Relaxed structures: P-3m1 SrZn2As2(0001) on P21/c TaON(100)

5 cells of SrZn2As2(0001) on 3 of TaON(100), with [1-100] along [011]; the film is strained by +3.5% and −1.3% in the plane and −0.5% along its normal. The learned potential PET-MAD placed the film on the substrate, for up to three pairs of terminations. DFT then relaxed up to 6 Å on each side of the interface, with the rest of the substrate held and the rest of the film rigid, and the same atoms of each slab alone.

The interface (40 As, 48 N, 48 O, 20 Sr, 48 Ta and 40 Zn atoms), relaxed in r2SCAN+rVV10:
244
Lattice="5.0313 5.1739 0 -10.0627 5.1739 0 0 0 60.48" pbc="T T F"
O -3.683 2.797 6.521
O 1.349 2.797 6.521
O -8.894 5.383 6.522
O -3.862 5.383 6.522
O 1.169 5.383 6.522
O -3.683 7.971 6.521
Ta -4.674 3.987 7.667
Ta 0.358 3.987 7.667
Ta -7.905 6.575 7.664
Ta -2.874 6.575 7.664
Ta 2.158 6.575 7.664
Ta -4.674 9.161 7.667
N -1.252 2.757 8.257
N -6.296 5.346 8.255
N -1.265 5.346 8.255
N 3.767 5.346 8.255
N -6.283 7.931 8.257
N -1.252 7.931 8.257
N -3.812 2.645 9.01
N 1.22 2.645 9.01
N -8.768 5.233 9.009
N -3.737 5.233 9.009
N 1.295 5.233 9.009
N -3.812 7.819 9.01
Ta -0.277 1.399 9.624
Ta -7.27 3.986 9.621
Ta -2.238 3.986 9.621
Ta 2.793 3.986 9.621
Ta -5.309 6.573 9.624
Ta -0.277 6.573 9.624
O -1.636 2.288 10.749
O -5.911 4.876 10.748
O -0.88 4.875 10.748
O 4.152 4.875 10.748
O -6.667 7.462 10.749
O -1.636 7.462 10.749
O 0.857 1.373 11.402
O -3.372 3.96 11.401
O 1.659 3.96 11.401
O -4.174 6.547 11.402
O 0.858 6.547 11.402
O -3.372 9.134 11.401
Ta -2.74 2.242 12.506
Ta -4.807 4.829 12.506
Ta 0.225 4.829 12.506
Ta -7.772 7.416 12.506
Ta -2.74 7.416 12.506
Ta -4.807 10.003 12.506
N -1.29 0.995 13.237
N -6.257 3.582 13.237
N -1.226 3.582 13.237
N -6.321 6.169 13.237
N -1.29 6.169 13.237
N -6.257 8.756 13.237
N -3.805 3.473 13.796
N 1.226 3.473 13.796
N -8.773 6.06 13.796
N -3.742 6.06 13.796
N 1.29 6.06 13.796
N -3.805 8.647 13.796
Ta -0.225 2.226 14.528
Ta -7.322 4.813 14.528
Ta -2.291 4.813 14.528
Ta 2.74 4.813 14.528
Ta -5.256 7.4 14.528
Ta -0.225 7.4 14.528
O -0.864 0.496 15.652
O -1.652 3.083 15.652
O -5.895 5.67 15.652
O -0.864 5.67 15.652
O -6.683 8.257 15.652
O -1.652 8.257 15.652
O -4.168 2.208 16.27
O 0.864 2.208 16.27
O -8.411 4.795 16.27
O -3.379 4.795 16.27
O 1.652 4.795 16.27
O -4.168 7.382 16.27
Ta 0.225 0.478 17.394
Ta -2.74 3.065 17.394
Ta 2.291 3.065 17.394
Ta -4.807 5.652 17.394
Ta 0.225 5.652 17.394
Ta -2.74 8.239 17.394
N -1.29 1.818 18.125
N -6.257 4.405 18.125
N -1.226 4.405 18.125
N 3.805 4.405 18.125
N -6.321 6.992 18.125
N -1.29 6.992 18.125
N 1.29 1.709 18.684
N -3.805 4.296 18.684
N 1.226 4.296 18.684
N -3.742 6.883 18.684
N 1.29 6.883 18.684
N -3.805 9.47 18.684
Ta -5.256 3.049 19.416
Ta -0.225 3.049 19.416
Ta -7.322 5.636 19.416
Ta -2.291 5.636 19.416
Ta 2.74 5.636 19.416
Ta -5.256 8.223 19.416
O -0.859 1.332 20.531
O -6.694 3.907 20.534
O -1.651 3.913 20.537
O 3.372 3.903 20.529
O -5.88 6.493 20.532
O -0.859 6.498 20.534
O -4.15 3.03 21.163
O 0.881 3.022 21.163
O -8.416 5.614 21.175
O -3.379 5.615 21.182
O 1.635 5.606 21.16
O -4.151 8.197 21.179
Ta 0.26 1.328 22.287
Ta -2.75 3.899 22.296
Ta 2.249 3.891 22.284
Ta -4.762 6.485 22.298
Ta 0.253 6.49 22.277
Ta -2.776 9.072 22.299
N -1.249 2.675 22.946
N -6.25 5.236 22.926
N 3.809 5.233 22.87
N -6.306 7.815 22.923
N -1.292 7.834 22.932
N -1.226 5.249 22.952
N -3.724 2.56 23.603
N 1.309 2.552 23.649
N 1.22 5.146 23.619
N -8.849 5.149 23.651
N -3.8 5.142 23.667
N -3.745 7.727 23.682
Ta -2.197 1.308 24.198
Ta -7.234 6.484 24.24
Ta -5.387 9.099 24.235
Ta -5.335 3.902 24.257
Ta -2.167 6.489 24.28
Ta -0.31 3.943 24.356
O 3.473 4.959 25.303
O -0.82 7.456 25.333
O -1.078 2.337 25.383
O -6.593 4.882 25.379
O -1.529 4.967 25.399
O -6.218 7.617 25.424
Zn 0.026 6.647 27.2
Zn -6.742 8.539 27.295
Zn -0.811 2.339 27.351
As 0.899 4.184 27.355
Zn -7.681 4.509 27.361
Zn -3.912 5.511 27.567
As -3.238 3.13 27.777
As -2.27 7.263 27.927
As -5.031 10.313 27.865
As -6.14 6.21 28.211
Sr 2.539 5.864 29.733
Sr -1.468 4.825 29.793
Sr 1.534 1.759 29.862
Sr -5.519 3.768 29.942
Sr -4.496 8.002 29.976
As -0.818 2.454 31.789
As 3.202 3.514 31.825
As -3.808 5.553 31.841
As 0.213 6.57 31.807
As -7.844 4.545 31.866
Zn -0.128 0.067 32.531
Zn -3.146 3.171 32.531
Zn 0.879 4.206 32.531
Zn -6.165 6.276 32.531
Zn -2.14 7.31 32.531
Zn -0.801 2.452 34.397
Zn 3.224 3.487 34.397
Zn -7.845 4.521 34.397
Zn -3.82 5.556 34.397
Zn 0.205 6.591 34.397
As -3.146 3.154 35.111
As 0.88 4.189 35.111
As 4.905 5.224 35.111
As -6.164 6.259 35.111
As -2.139 7.293 35.111
Sr 1.55 1.777 37.071
Sr -5.494 3.847 37.071
Sr -1.469 4.882 37.071
Sr 2.556 5.916 37.071
Sr -4.488 7.986 37.071
As -0.8 2.471 39.033
As 3.225 3.506 39.033
As -7.844 4.541 39.033
As -3.819 5.576 39.033
As 0.206 6.61 39.033
Zn -0.128 0.067 39.742
Zn -3.146 3.171 39.742
Zn 0.879 4.206 39.742
Zn -6.165 6.276 39.742
Zn -2.14 7.31 39.742
Zn -0.801 2.452 41.608
Zn 3.224 3.487 41.608
Zn -7.845 4.521 41.608
Zn -3.82 5.556 41.608
Zn 0.205 6.591 41.608
As -3.146 3.154 42.323
As 0.88 4.189 42.323
As 4.905 5.224 42.323
As -6.164 6.259 42.323
As -2.139 7.293 42.323
Sr 1.55 1.777 44.283
Sr -5.494 3.847 44.283
Sr -1.469 4.882 44.283
Sr 2.556 5.916 44.283
Sr -4.488 7.986 44.283
As -0.8 2.471 46.244
As 3.225 3.506 46.244
As -7.844 4.541 46.244
As -3.819 5.576 46.244
As 0.206 6.61 46.244
Zn -0.128 0.067 46.954
Zn -3.146 3.171 46.954
Zn 0.879 4.206 46.954
Zn -6.165 6.276 46.954
Zn -2.14 7.31 46.954
Zn -0.801 2.452 48.819
Zn 3.224 3.487 48.819
Zn -7.845 4.521 48.819
Zn -3.82 5.556 48.819
Zn 0.205 6.591 48.819
As -3.146 3.154 49.534
As 0.88 4.189 49.534
As 4.905 5.224 49.534
As -6.164 6.259 49.534
As -2.139 7.293 49.534
Sr 1.555 1.798 51.493
Sr -5.489 3.868 51.493
Sr -1.464 4.902 51.493
Sr 2.561 5.937 51.493
Sr -4.483 8.007 51.493
As -0.795 2.484 53.586
As 3.23 3.518 53.586
As -7.839 4.553 53.586
As -3.814 5.588 53.586
As 0.211 6.623 53.586
Zn -0.12 0.086 53.923
Zn -3.139 3.19 53.923
Zn 0.886 4.225 53.923
Zn -6.158 6.294 53.923
Zn -2.133 7.329 53.923

The strained slab of P-3m1 SrZn2As2(0001) alone (40 As, 20 Sr and 40 Zn atoms), relaxed in r2SCAN+rVV10:
100
Lattice="5.0313 5.1739 0 -10.0627 5.1739 0 0 0 40.32" pbc="T T F"
Zn -0.793 2.441 6.911
Zn 3.233 3.475 6.912
Zn -7.837 4.511 6.912
Zn -3.812 5.547 6.913
Zn 0.214 6.581 6.912
As -3.138 3.151 7.255
As 0.887 4.185 7.256
As 4.913 5.22 7.257
As -6.157 6.255 7.257
As -2.132 7.29 7.26
Sr -1.461 4.876 9.347
Sr 1.558 1.769 9.351
Sr -5.486 3.84 9.35
Sr 2.565 5.91 9.35
Sr -4.479 7.979 9.351
As -0.782 2.484 11.311
As 3.243 3.518 11.311
As -7.826 4.552 11.311
As -3.801 5.588 11.311
As 0.224 6.623 11.311
Zn -0.105 0.091 12.016
Zn -3.124 3.195 12.016
Zn 0.901 4.23 12.016
Zn -6.143 6.299 12.016
Zn -2.118 7.334 12.016
Zn -0.779 2.476 13.882
Zn 3.246 3.51 13.882
Zn -7.822 4.545 13.882
Zn -3.797 5.58 13.882
Zn 0.228 6.615 13.882
As -0.104 0.074 14.596
As -3.123 3.178 14.596
As 0.902 4.213 14.596
As -6.142 6.283 14.596
As -2.117 7.317 14.596
Sr 1.572 1.801 16.556
Sr -5.472 3.871 16.556
Sr -1.447 4.905 16.556
Sr 2.578 5.94 16.556
Sr -4.466 8.01 16.556
As -0.778 2.495 18.518
As 3.247 3.53 18.518
As -7.822 4.565 18.518
As -3.797 5.6 18.518
As 0.228 6.634 18.518
Zn -0.105 0.091 19.227
Zn -3.124 3.195 19.227
Zn 0.901 4.23 19.227
Zn -6.143 6.299 19.227
Zn -2.118 7.334 19.227
Zn -0.779 2.476 21.093
Zn 3.246 3.51 21.093
Zn -7.822 4.545 21.093
Zn -3.797 5.58 21.093
Zn 0.228 6.615 21.093
As -0.104 0.074 21.808
As -3.123 3.178 21.808
As 0.902 4.213 21.808
As -6.142 6.283 21.808
As -2.117 7.317 21.808
Sr 1.572 1.801 23.768
Sr -5.472 3.871 23.768
Sr -1.447 4.905 23.768
Sr 2.578 5.94 23.768
Sr -4.466 8.01 23.768
As -0.778 2.495 25.729
As 3.247 3.53 25.729
As -7.822 4.565 25.729
As -3.797 5.6 25.729
As 0.228 6.634 25.729
Zn -0.105 0.091 26.439
Zn -3.124 3.195 26.439
Zn 0.901 4.23 26.439
Zn -6.143 6.299 26.439
Zn -2.118 7.334 26.439
Zn -0.779 2.476 28.305
Zn 3.246 3.51 28.305
Zn -7.822 4.545 28.305
Zn -3.797 5.58 28.305
Zn 0.228 6.615 28.305
As -0.104 0.074 29.019
As -3.123 3.178 29.019
As 0.902 4.213 29.019
As -6.142 6.283 29.019
As -2.117 7.317 29.019
Sr 1.577 1.822 30.978
Sr -5.466 3.891 30.978
Sr -1.441 4.926 30.978
Sr 2.584 5.961 30.978
Sr -4.46 8.03 30.978
As -0.773 2.508 33.071
As 3.252 3.542 33.071
As -7.817 4.577 33.071
As -3.792 5.612 33.071
As 0.234 6.647 33.071
Zn -0.098 0.11 33.408
Zn -3.116 3.214 33.408
Zn 0.909 4.249 33.408
Zn -6.135 6.318 33.408
Zn -2.11 7.353 33.408
